Relaxed structures from a DFT study of a Si vacancy near the interface of SiO2 on the polar faces of 4H-SiC (model 4)

They can include metastable forms and reference structures, such as a clean host or a free molecule. Learned potentials proposed many of the starting structures, and made any amorphous part.

A periodic cell (C92H8O62Si117, net moment 2 μB), relaxed in r2SCAN:
279
Lattice="11.0972 0 0 -0.4268 11.089 0 -0.2095 -0.4619 25.8273" pbc="T T T"
C 10.213 9.209 0.532
C 1.671 0.398 0.693
C 6.729 1.914 0.696
C 0.762 3.321 0.729
C 8.895 4.111 0.657
C 2.209 8.558 0.716
C 7.203 9.952 0.719
C 4.202 10.669 0.727
C 9.75 1.081 0.777
C 3.779 2.585 0.833
C 5.93 4.719 0.818
C 2.936 5.546 0.797
C -0.058 6.306 0.82
C 8.071 7.035 0.836
C 5.082 7.734 0.826
Si 0.819 9.732 1.236
Si 6.339 0.147 1.258
Si 8.471 2.353 1.313
Si 1.675 6.82 1.316
Si 8.962 10.401 1.334
Si 3.37 0.843 1.364
Si 0.371 1.581 1.36
Si 2.48 3.823 1.362
Si 10.598 4.576 1.357
Si 7.641 5.301 1.385
Si 4.644 6.009 1.365
Si 9.777 7.578 1.387
Si 6.774 8.229 1.401
Si 5.459 3.057 1.521
Si 3.853 8.978 1.498
C 6.391 0.126 3.199
C 0.412 1.508 3.249
C 8.513 2.305 3.226
C 10.61 4.583 3.25
C 1.64 6.909 3.229
C 3.395 0.851 3.254
C 2.488 3.837 3.261
C 7.638 5.286 3.274
C 4.649 6.023 3.269
C 9.749 7.709 3.333
C 6.759 8.245 3.283
C 3.826 9.015 3.333
C 9.014 10.286 3.306
C 5.493 3.059 3.355
Si 1.738 0.239 3.893
Si 9.796 1.024 3.868
Si 6.804 1.829 3.891
Si 3.765 2.585 3.911
Si 0.796 3.304 3.877
Si 8.92 4.046 3.883
Si 5.926 4.801 3.916
Si 2.915 5.59 3.87
Si -0.062 6.367 3.871
Si 8.046 7.03 3.899
Si 5.07 7.745 3.92
Si 2.074 8.667 3.901
Si 7.21 9.956 3.875
Si 4.268 10.739 3.892
C 9.803 9.119 4.021
C 10.115 9.218 5.571
C -0.067 6.283 5.749
C 1.647 0.351 5.771
C 9.749 1.095 5.752
C 6.779 1.834 5.779
C 3.768 2.575 5.784
C 0.78 3.314 5.757
C 8.902 4.048 5.769
C 5.915 4.796 5.789
C 2.916 5.55 5.753
C 8.032 7.008 5.778
C 5.055 7.755 5.792
C 2.059 8.52 5.777
C 7.181 9.978 5.764
C 4.22 10.726 5.778
Si 0.331 8.022 6.335
Si 10.59 10.934 6.333
Si 8.048 0.602 6.41
Si 5.067 1.352 6.416
Si 2.057 2.089 6.394
Si 10.177 2.815 6.4
Si 7.199 3.561 6.414
Si 4.198 4.308 6.39
Si 1.209 5.046 6.375
Si 9.321 5.778 6.39
Si 6.327 6.519 6.418
Si 3.338 7.27 6.394
Si 8.45 8.739 6.381
Si 5.485 9.486 6.416
Si 2.507 10.231 6.414
C 11.024 -0.14 8.246
C 0.338 8.02 8.248
C 8.042 0.606 8.306
C 5.064 1.346 8.311
C 2.06 2.099 8.281
C 10.175 2.815 8.303
C 7.197 3.561 8.311
C 4.202 4.3 8.271
C 1.209 5.044 8.261
C 9.316 5.776 8.28
C 6.32 6.52 8.3
C 3.342 7.264 8.282
C 8.461 8.743 8.278
C 5.486 9.484 8.315
C 2.507 10.23 8.296
Si 1.64 0.373 8.886
Si 9.746 1.085 8.929
Si 6.769 1.84 8.947
Si 3.775 2.579 8.9
Si 0.781 3.331 8.918
Si 8.907 4.055 8.938
Si 5.902 4.789 8.916
Si 2.92 5.527 8.884
Si -0.071 6.275 8.876
Si 8.028 7.011 8.896
Si 5.044 7.76 8.928
Si 2.062 8.501 8.888
Si 10.163 9.247 8.893
Si 7.196 9.976 8.941
Si 4.206 10.71 8.949
C 1.646 0.39 10.76
C 9.74 1.087 10.841
C 6.769 1.841 10.844
C 3.78 2.574 10.772
C 0.781 3.34 10.815
C 8.911 4.062 10.842
C 5.897 4.782 10.799
C 2.926 5.512 10.751
C -0.063 6.273 10.754
C 8.024 7.011 10.765
C 5.043 7.762 10.822
C 2.065 8.493 10.77
C 10.172 9.254 10.774
C 7.197 9.978 10.845
C 4.202 10.704 10.854
Si 9.749 7.511 11.333
Si 3.353 0.878 11.437
Si 0.356 1.605 11.415
Si 2.512 3.786 11.418
Si 7.6 5.285 11.421
Si 4.613 6.024 11.403
Si 1.654 6.748 11.357
Si 6.763 8.25 11.438
Si 0.797 9.753 11.362
Si 6.342 0.117 11.49
Si 8.476 2.341 11.492
Si 5.459 3.056 11.45
Si 10.617 4.584 11.493
Si 3.746 8.974 11.486
Si 8.904 10.444 11.519
C 1.691 6.695 13.201
C 9.744 7.508 13.151
C 0.84 9.801 13.206
C 0.343 1.611 13.273
C 2.626 3.668 13.32
C 7.563 5.273 13.305
C 4.594 6.028 13.274
C 6.772 8.242 13.331
C 6.341 0.12 13.39
C 3.393 1.027 13.358
C 8.458 2.355 13.417
C 5.306 3.01 13.369
C 10.644 4.607 13.504
C 3.728 8.975 13.465
C 8.913 10.415 13.552
C 3.768 2.575 13.79
Si 8.094 7.013 13.83
Si 1.66 0.419 13.874
Si 5.808 4.772 13.903
Si 2.926 5.46 13.882
Si -0.004 6.477 13.943
Si 5.081 7.706 13.94
Si 1.896 8.425 13.937
Si 10.343 9.104 13.948
Si 9.774 1.108 14.011
Si 6.725 1.859 14.016
Si 0.855 3.285 13.967
Si 8.858 4.11 14.027
Si 4.181 10.754 13.985
Si 7.13 9.937 14.074
H 3.75 2.589 14.883
C 0.375 8.012 15.16
O 8.425 6.973 15.444
O 1.489 0.445 15.523
O 5.641 4.892 15.533
O 2.805 5.429 15.515
O 10.049 1.216 15.645
O 6.916 1.922 15.646
O 0.882 3.023 15.612
O 5.356 7.498 15.557
O 4.24 10.672 15.63
O 8.598 4.343 15.653
O 6.756 9.862 15.703
Si 0.466 1.542 16.182
H 0.375 8.067 16.241
Si 8.443 5.738 16.5
Si 5.594 6.199 16.516
Si 5.442 10.214 16.629
Si 2.881 5.489 17.126
Si 6.715 1.854 17.246
O 7.029 6.012 17.304
O 9.767 5.733 17.416
O 1.427 6.093 17.538
O 4.289 6.262 17.482
O 6.242 0.362 17.59
O 5.514 2.872 17.589
O 0.579 1.467 17.769
O 4.875 9.192 17.776
O 3.18 4.104 17.913
O 8.013 2.037 18.215
Si -0.039 6.21 18.243
O -0.364 7.772 18.558
Si 4.46 3.438 18.668
O 10.495 10.394 19.137
Si 0.241 0.886 19.233
Si 4.571 9.621 19.326
O 3.917 -0.269 19.459
O 3.753 2.285 19.506
O 0.031 5.254 19.57
Si -0.021 8.958 19.603
O 5.384 4.321 19.692
O 1.581 9.002 19.74
O 10.122 1.798 19.81
Si 8.5 1.978 19.778
O 1.583 0.943 20.139
O 5.926 10.018 20.055
Si 3.203 0.967 20.206
O 2.246 6.463 20.235
O 4.023 8.356 20.185
O 7.915 3.379 20.394
Si 2.522 8.019 20.617
O 7.976 0.755 20.72
Si 1.076 5.46 20.772
Si 6.435 3.891 20.866
O 8.241 9.244 20.9
O 10.579 8.488 21.073
Si 7.081 10.343 21.09
O 1.796 4.156 21.419
O 5.801 2.597 21.597
O 8.587 6.733 21.723
O 3.652 1.071 21.771
Si 9.155 8.248 21.776
O 6.547 5.135 21.892
O 0.396 6.19 22.049
O 2.146 8.22 22.197
Si 4.572 2.158 22.529
O 6.633 10.087 22.632
Si 7.505 6.1 22.759
Si 2.441 4.374 22.913
O 3.779 3.504 22.96
Si 1.401 7.036 23.038
O 2.622 5.957 23.3
O 6.668 7.381 23.388
O 9.195 8.572 23.377
Si 6.308 8.956 23.754
O 5.211 1.543 23.896
O 8.253 5.173 23.904
O 4.698 9.063 23.942
O 2.981 -0.362 24.127
O 1.027 1.447 24.105
O 7.662 2.548 24.053
O 10.13 3.243 24.104
O 1.472 3.946 24.109
O -0.026 10.079 24.07
O 0.343 7.487 24.182
Si 10.37 8.691 24.5
Si 8.663 3.725 24.59
Si 1.49 0.008 24.665
Si 0.483 2.846 24.706
Si 6.282 2.276 24.869
Si 3.503 9.626 24.857
O 7.098 9.45 25.088
O 5.753 3.838 25.226
O 2.527 8.294 25.159
H 9.53 0.566 25.505
H 2.75 5.107 25.533
H 3.633 2.148 25.567
H -0.324 5.87 25.552
H 7.865 6.583 25.571
H 4.824 7.275 25.561

A periodic cell (C92H8O62Si117, charge -1, net moment 3 μB), relaxed in r2SCAN:
279
Lattice="11.0972 0 0 -0.4268 11.089 0 -0.2095 -0.4619 25.8273" pbc="T T T"
C 10.194 9.232 0.576
C 9.716 1.157 0.704
C 6.703 1.944 0.684
C 0.75 3.346 0.737
C 8.881 4.156 0.654
C 7.159 9.996 0.661
C 4.165 10.68 0.75
C 1.611 0.381 0.761
C 3.755 2.579 0.846
C 5.924 4.741 0.827
C 2.943 5.549 0.795
C -0.056 6.318 0.829
C 5.074 7.758 0.841
C 2.156 8.585 0.825
C 8.078 7.072 0.858
Si 6.305 0.175 1.257
Si 8.442 2.398 1.301
Si 1.68 6.8 1.34
Si 8.887 10.493 1.314
Si 3.324 0.841 1.398
Si 0.32 1.615 1.374
Si 2.471 3.828 1.373
Si 10.589 4.594 1.367
Si 7.637 5.341 1.398
Si 4.646 6.028 1.377
Si 9.793 7.6 1.417
Si 6.782 8.281 1.403
Si 0.733 9.737 1.395
Si 5.437 3.075 1.523
Si 3.837 8.986 1.531
C 6.324 0.161 3.185
C 8.453 2.378 3.204
C 1.684 6.783 3.25
C 3.314 0.818 3.283
C 0.342 1.601 3.253
C 2.49 3.815 3.27
C 10.606 4.574 3.256
C 7.662 5.344 3.283
C 4.667 6.031 3.277
C 6.788 8.291 3.282
C 0.642 9.632 3.344
C 5.47 3.077 3.357
C 9.869 7.698 3.352
C 3.809 8.992 3.363
Si 9.686 1.028 3.808
Si 7.28 10.069 3.805
Si 1.58 0.334 3.89
Si 6.779 1.845 3.876
Si 3.748 2.565 3.914
Si 0.777 3.317 3.878
Si 8.911 4.068 3.88
Si 5.944 4.822 3.915
Si 2.952 5.537 3.877
Si -0.026 6.301 3.881
Si 8.101 7.101 3.898
Si 5.108 7.762 3.922
Si 2.081 8.486 3.913
Si 4.233 10.731 3.898
C 10.496 8.958 4.039
C 10.247 9.195 5.58
C 9.763 1.095 5.748
C 1.659 0.359 5.77
C 6.793 1.835 5.774
C 3.786 2.571 5.791
C 0.799 3.314 5.766
C 8.92 4.05 5.77
C 5.943 4.8 5.792
C 2.95 5.535 5.767
C -0.033 6.268 5.766
C 8.073 7.019 5.776
C 5.093 7.753 5.797
C 2.1 8.489 5.788
C 7.218 9.985 5.752
C 4.239 10.721 5.783
Si 8.515 8.757 6.324
Si 10.614 10.939 6.325
Si 8.074 0.601 6.394
Si 5.087 1.346 6.41
Si 2.076 2.087 6.396
Si 10.195 2.806 6.389
Si 7.221 3.557 6.407
Si 4.229 4.3 6.392
Si 1.24 5.033 6.385
Si 9.352 5.776 6.388
Si 6.367 6.525 6.41
Si 3.384 7.258 6.401
Si 0.393 7.992 6.384
Si 5.529 9.486 6.397
Si 2.527 10.223 6.394
C -0.049 -0.143 8.248
C 8.509 8.748 8.249
C 8.065 0.607 8.303
C 5.088 1.341 8.311
C 2.085 2.094 8.287
C 10.2 2.814 8.306
C 7.223 3.558 8.311
C 4.233 4.294 8.277
C 1.24 5.036 8.273
C 9.347 5.772 8.283
C 6.355 6.519 8.299
C 3.377 7.255 8.291
C 0.382 8.001 8.285
C 5.514 9.48 8.311
C 2.527 10.222 8.289
Si 1.664 0.367 8.88
Si 9.769 1.083 8.921
Si 6.794 1.835 8.939
Si 3.8 2.574 8.897
Si 0.805 3.324 8.918
Si 8.933 4.051 8.933
Si 5.933 4.787 8.911
Si 2.951 5.519 8.886
Si -0.04 6.262 8.887
Si 8.065 7.016 8.879
Si 5.078 7.758 8.922
Si 2.099 8.492 8.895
Si 10.198 9.242 8.889
Si 7.229 9.973 8.918
Si 4.232 10.703 8.937
C 1.67 0.383 10.76
C 9.764 1.082 10.842
C 6.793 1.837 10.842
C 3.804 2.569 10.773
C 0.806 3.332 10.821
C 8.936 4.058 10.844
C 5.924 4.779 10.799
C 2.953 5.506 10.757
C -0.037 6.263 10.766
C 8.053 7.011 10.759
C 5.072 7.757 10.822
C 2.096 8.488 10.778
C 10.2 9.249 10.776
C 7.226 9.972 10.835
C 4.226 10.698 10.85
Si 9.776 7.506 11.332
Si 3.377 0.873 11.431
Si 0.38 1.598 11.413
Si 5.484 3.052 11.444
Si 2.536 3.78 11.419
Si 7.626 5.284 11.414
Si 4.64 6.02 11.4
Si 1.681 6.742 11.359
Si 6.791 8.246 11.431
Si 0.824 9.748 11.362
Si 6.368 0.111 11.477
Si 8.499 2.336 11.487
Si 10.641 4.575 11.495
Si 3.776 8.969 11.483
Si 8.928 10.439 11.512
C 1.714 6.69 13.204
C 9.768 7.503 13.153
C 0.863 9.796 13.209
C 0.364 1.604 13.276
C 2.648 3.662 13.324
C 7.586 5.27 13.303
C 4.617 6.022 13.274
C 6.795 8.237 13.329
C 6.362 0.113 13.382
C 3.412 1.024 13.354
C 8.479 2.35 13.416
C 5.328 3.005 13.365
C 10.667 4.6 13.51
C 3.753 8.969 13.466
C 8.932 10.408 13.556
C 3.791 2.569 13.789
Si 8.116 7.009 13.826
Si 1.681 0.414 13.875
Si 5.831 4.766 13.898
Si 2.949 5.455 13.879
Si 0.019 6.472 13.944
Si 5.105 7.7 13.937
Si 1.919 8.42 13.937
Si 10.364 9.099 13.947
Si 9.793 1.102 14.008
Si 6.745 1.852 14.006
Si 0.876 3.278 13.97
Si 8.879 4.104 14.024
Si 4.2 10.753 13.972
Si 7.146 9.931 14.071
H 3.776 2.58 14.883
C 0.397 8.008 15.162
O 8.44 6.969 15.443
O 1.507 0.44 15.527
O 5.662 4.881 15.531
O 2.823 5.43 15.514
O 10.063 1.209 15.644
O 6.926 1.907 15.639
O 0.899 3.014 15.619
O 5.377 7.487 15.556
O 4.245 10.687 15.618
O 8.613 4.336 15.652
O 6.751 9.851 15.7
Si 0.478 1.533 16.184
H 0.398 8.064 16.244
Si 8.461 5.731 16.494
Si 5.613 6.188 16.512
Si 5.433 10.207 16.62
Si 2.896 5.491 17.123
Si 6.715 1.839 17.235
O 7.048 6.003 17.303
O 9.787 5.729 17.406
O 1.445 6.103 17.538
O 4.309 6.251 17.482
O 6.245 0.347 17.587
O 5.506 2.852 17.572
O 4.819 9.189 17.749
O 0.57 1.45 17.774
O 3.181 4.101 17.904
O 8.012 2.034 18.201
Si -0.023 6.198 18.244
O -0.363 7.748 18.597
Si 4.459 3.423 18.655
O 10.494 10.369 19.144
Si 0.234 0.862 19.238
Si 4.573 9.592 19.316
O 3.952 -0.277 19.512
O 3.742 2.269 19.481
O 0.051 5.214 19.549
Si -0.027 8.941 19.639
O 5.386 4.309 19.669
O 10.1 1.755 19.817
Si 8.482 1.969 19.768
O 1.577 8.994 19.762
O 5.994 9.915 19.954
O 1.583 0.923 20.134
Si 3.204 0.965 20.218
O 2.243 6.45 20.241
O 4.016 8.343 20.196
O 7.924 3.388 20.37
Si 2.516 8.004 20.636
O 7.891 0.767 20.695
Si 6.441 3.89 20.848
Si 1.075 5.436 20.767
O 8.285 9.339 20.986
O 10.571 8.485 21.111
Si 7.038 10.343 21.074
O 1.795 4.137 21.418
O 5.819 2.581 21.56
O 8.535 6.783 21.719
O 3.637 1.11 21.781
Si 9.146 8.278 21.833
O 6.54 5.138 21.866
O 0.368 6.163 22.027
O 2.119 8.194 22.21
Si 4.592 2.186 22.516
O 6.457 10.073 22.563
Si 7.457 6.13 22.753
O 3.844 3.572 22.897
Si 2.456 4.358 22.907
Si 1.353 7.009 23.037
O 2.575 5.939 23.314
O 6.573 7.394 23.35
O 9.168 8.549 23.439
Si 6.167 8.959 23.72
O 5.217 1.583 23.885
O 8.214 5.223 23.9
O 4.557 9.036 23.934
O 7.664 2.596 24.051
O 10.14 3.357 24.103
O 1.55 3.831 24.103
O -0.019 10.023 24.082
O 2.931 -0.302 24.176
O 0.877 1.397 24.157
O 0.299 7.436 24.182
Si 8.653 3.784 24.597
Si 10.358 8.664 24.555
Si 1.423 -0.009 24.73
Si 0.456 2.85 24.725
Si 6.282 2.314 24.872
Si 3.42 9.65 24.901
O 6.955 9.496 25.021
O 5.752 3.873 25.229
O 2.38 8.38 25.244
H 9.514 0.718 25.43
H 2.767 5.097 25.532
H 3.611 2.115 25.579
H -0.306 5.87 25.562
H 7.917 6.627 25.593
H 4.805 7.305 25.575

A periodic cell (C92H8O62Si117, charge +1, net moment 1 μB), relaxed in r2SCAN:
279
Lattice="11.0972 0 0 -0.4268 11.089 0 -0.2095 -0.4619 25.8273" pbc="T T T"
C 10.214 9.212 0.513
C 7.14 9.991 0.613
C 9.715 1.165 0.679
C 6.7 1.948 0.686
C 0.745 3.341 0.741
C 8.879 4.154 0.658
C 1.605 0.375 0.761
C 3.751 2.579 0.84
C 5.925 4.743 0.819
C 2.946 5.546 0.793
C -0.051 6.315 0.826
C 5.077 7.763 0.845
C 2.16 8.585 0.824
C 4.167 10.685 0.75
C 8.084 7.074 0.863
Si 8.9 10.469 1.101
Si 6.304 0.185 1.241
Si 8.431 2.402 1.294
Si 1.687 6.798 1.325
Si 3.321 0.843 1.389
Si 0.314 1.608 1.359
Si 2.467 3.825 1.363
Si 10.583 4.592 1.356
Si 7.635 5.339 1.393
Si 4.649 6.029 1.366
Si 9.806 7.601 1.385
Si 6.787 8.289 1.381
Si 0.731 9.728 1.366
Si 5.432 3.079 1.515
Si 3.839 8.995 1.521
C 6.336 0.178 3.186
C 8.438 2.383 3.21
C 1.684 6.789 3.241
C 3.303 0.823 3.28
C 0.272 1.543 3.252
C 2.469 3.807 3.266
C 10.592 4.587 3.253
C 7.657 5.361 3.283
C 4.678 6.055 3.271
C 6.848 8.369 3.271
C 0.582 9.633 3.343
C 5.455 3.094 3.353
C 9.872 7.762 3.35
C 3.804 9.01 3.358
Si 1.576 0.336 3.909
Si 9.618 1.07 3.887
Si 6.753 1.875 3.889
Si 3.738 2.572 3.92
Si 0.754 3.311 3.885
Si 8.901 4.087 3.892
Si 5.938 4.834 3.922
Si 2.955 5.537 3.879
Si -0.001 6.29 3.892
Si 8.101 7.109 3.915
Si 5.12 7.79 3.923
Si 2.099 8.469 3.925
Si 7.263 10.141 3.873
Si 4.225 10.744 3.906
C 10.509 8.948 4.047
C 10.246 9.202 5.535
C 1.661 0.367 5.772
C 9.751 1.096 5.768
C 6.787 1.846 5.779
C 3.781 2.578 5.79
C 0.79 3.313 5.762
C 8.915 4.055 5.773
C 5.939 4.808 5.792
C 2.947 5.543 5.76
C -0.037 6.274 5.761
C 8.07 7.022 5.777
C 5.101 7.766 5.789
C 2.1 8.498 5.783
C 7.229 10.004 5.762
C 4.242 10.73 5.782
Si 8.507 8.746 6.344
Si -0.469 10.954 6.345
Si 8.059 0.621 6.438
Si 5.081 1.359 6.427
Si 2.077 2.097 6.411
Si 10.192 2.822 6.414
Si 7.213 3.568 6.424
Si 4.226 4.306 6.402
Si 1.242 5.033 6.393
Si 9.346 5.777 6.403
Si 6.361 6.528 6.423
Si 3.39 7.261 6.408
Si 0.413 7.978 6.398
Si 5.522 9.494 6.416
Si 2.532 10.233 6.408
C -0.052 -0.137 8.247
C 8.508 8.755 8.247
C 8.06 0.617 8.319
C 5.084 1.349 8.315
C 2.081 2.101 8.288
C 10.196 2.819 8.31
C 7.219 3.566 8.316
C 4.229 4.301 8.277
C 1.237 5.042 8.27
C 9.344 5.778 8.284
C 6.352 6.526 8.299
C 3.376 7.262 8.287
C 0.375 8.012 8.275
C 5.516 9.488 8.311
C 2.527 10.229 8.288
Si 1.664 0.375 8.894
Si 9.765 1.09 8.941
Si 3.797 2.582 8.911
Si 0.803 3.33 8.933
Si 8.927 4.057 8.949
Si 5.929 4.794 8.925
Si 2.949 5.526 8.896
Si -0.045 6.265 8.897
Si 8.061 7.02 8.893
Si 5.077 7.764 8.935
Si 2.101 8.501 8.905
Si 10.194 9.251 8.903
Si 7.227 9.98 8.938
Si 6.787 1.846 8.959
Si 4.231 10.712 8.952
C 1.668 0.389 10.761
C 9.762 1.087 10.845
C 6.79 1.843 10.847
C 3.801 2.575 10.776
C 0.802 3.339 10.822
C 8.934 4.063 10.847
C 5.92 4.785 10.801
C 2.949 5.512 10.757
C -0.039 6.27 10.764
C 8.051 7.017 10.759
C 5.069 7.763 10.822
C 2.092 8.493 10.776
C 10.197 9.254 10.776
C 7.224 9.976 10.839
C 4.223 10.703 10.851
Si 9.773 7.512 11.34
Si 3.375 0.878 11.44
Si 0.378 1.604 11.424
Si 2.534 3.785 11.428
Si 7.623 5.288 11.424
Si 4.636 6.025 11.409
Si 1.678 6.747 11.368
Si 6.788 8.251 11.442
Si 0.821 9.753 11.37
Si 6.365 0.116 11.488
Si 8.497 2.342 11.499
Si 5.48 3.058 11.457
Si 10.638 4.581 11.508
Si 3.773 8.974 11.495
Si 8.926 10.444 11.527
C 1.711 6.694 13.207
C 9.765 7.508 13.156
C 0.861 9.8 13.21
C 0.362 1.609 13.278
C 2.645 3.665 13.327
C 7.583 5.273 13.303
C 4.614 6.026 13.276
C 6.793 8.24 13.33
C 6.36 0.117 13.382
C 3.41 1.028 13.355
C 8.477 2.353 13.417
C 5.325 3.009 13.369
C 10.664 4.604 13.511
C 3.75 8.973 13.466
C 8.931 10.412 13.553
C 3.788 2.573 13.791
Si 8.113 7.011 13.835
Si 1.679 0.418 13.882
Si 5.828 4.77 13.907
Si 2.947 5.458 13.889
Si 5.103 7.702 13.945
Si 1.916 8.424 13.944
Si 9.791 1.106 14.016
Si 6.743 1.855 14.015
Si 0.874 3.281 13.98
Si 8.875 4.107 14.03
Si 0.016 6.477 13.951
Si 10.363 9.103 13.954
Si 4.198 10.757 13.978
Si 7.144 9.934 14.075
H 3.773 2.584 14.884
C 0.395 8.013 15.165
O 8.442 6.965 15.445
O 1.505 0.442 15.528
O 5.659 4.884 15.534
O 2.823 5.426 15.518
O 10.063 1.21 15.647
O 6.927 1.904 15.641
O 0.896 3.015 15.623
O 8.601 4.332 15.65
O 5.377 7.486 15.558
O 4.245 10.692 15.618
O 6.751 9.852 15.696
Si 0.478 1.533 16.194
H 0.396 8.068 16.247
Si 8.456 5.726 16.5
Si 5.611 6.188 16.521
Si 5.434 10.207 16.62
Si 2.895 5.484 17.13
Si 6.715 1.837 17.239
O 7.046 6.003 17.307
O 9.788 5.711 17.398
O 1.444 6.1 17.535
O 4.306 6.247 17.486
O 6.248 0.343 17.589
O 5.504 2.847 17.571
O 4.818 9.177 17.733
O 0.574 1.443 17.78
O 3.178 4.093 17.911
O 8.015 2.034 18.2
Si -0.025 6.181 18.236
O -0.374 7.728 18.593
Si 4.456 3.411 18.657
O 10.5 10.354 19.143
Si 0.237 0.848 19.241
Si 4.572 9.575 19.299
O 3.948 -0.298 19.501
O 3.746 2.256 19.49
O 0.057 5.186 19.535
Si -0.023 8.923 19.624
O 5.385 4.293 19.677
O 1.582 8.961 19.745
O 10.106 1.743 19.823
Si 8.49 1.963 19.764
O 5.995 9.903 19.932
O 1.585 0.905 20.141
Si 3.205 0.943 20.209
O 2.258 6.414 20.237
O 4.028 8.321 20.181
O 7.931 3.378 20.378
Si 2.528 7.975 20.611
O 7.895 0.758 20.689
Si 1.085 5.398 20.746
Si 6.444 3.871 20.844
O 8.28 9.322 20.978
Si 7.038 10.334 21.045
O 10.577 8.465 21.102
O 1.799 4.102 21.415
O 5.832 2.56 21.568
O 8.529 6.762 21.71
O 3.647 1.073 21.778
Si 9.146 8.256 21.801
O 6.533 5.111 21.881
O 0.377 6.127 22.011
O 2.135 8.167 22.192
Si 4.598 2.154 22.502
O 6.443 10.062 22.537
Si 7.448 6.118 22.738
O 3.846 3.53 22.91
Si 2.467 4.329 22.893
Si 1.375 6.971 22.996
O 2.593 5.909 23.305
O 6.571 7.383 23.35
O 9.183 8.521 23.419
Si 6.154 8.947 23.676
O 5.22 1.56 23.889
O 8.204 5.229 23.915
O 4.55 9.021 23.934
O 7.672 2.586 24.061
O 10.14 3.369 24.114
O 1.565 3.819 24.112
O 0.009 10.002 24.059
O 2.941 -0.283 24.187
O 0.848 1.386 24.168
O 0.339 7.401 24.167
Si 10.4 8.626 24.486
Si 8.648 3.79 24.585
Si 1.424 -0.014 24.712
Si 0.456 2.852 24.715
Si 6.278 2.31 24.856
Si 3.424 9.656 24.889
O 6.932 9.509 24.988
O 5.75 3.869 25.228
O 2.38 8.393 25.255
H 9.522 0.78 25.408
H 2.769 5.09 25.528
H 3.609 2.118 25.573
H -0.299 5.871 25.558
H 7.929 6.618 25.596
H 4.818 7.319 25.578
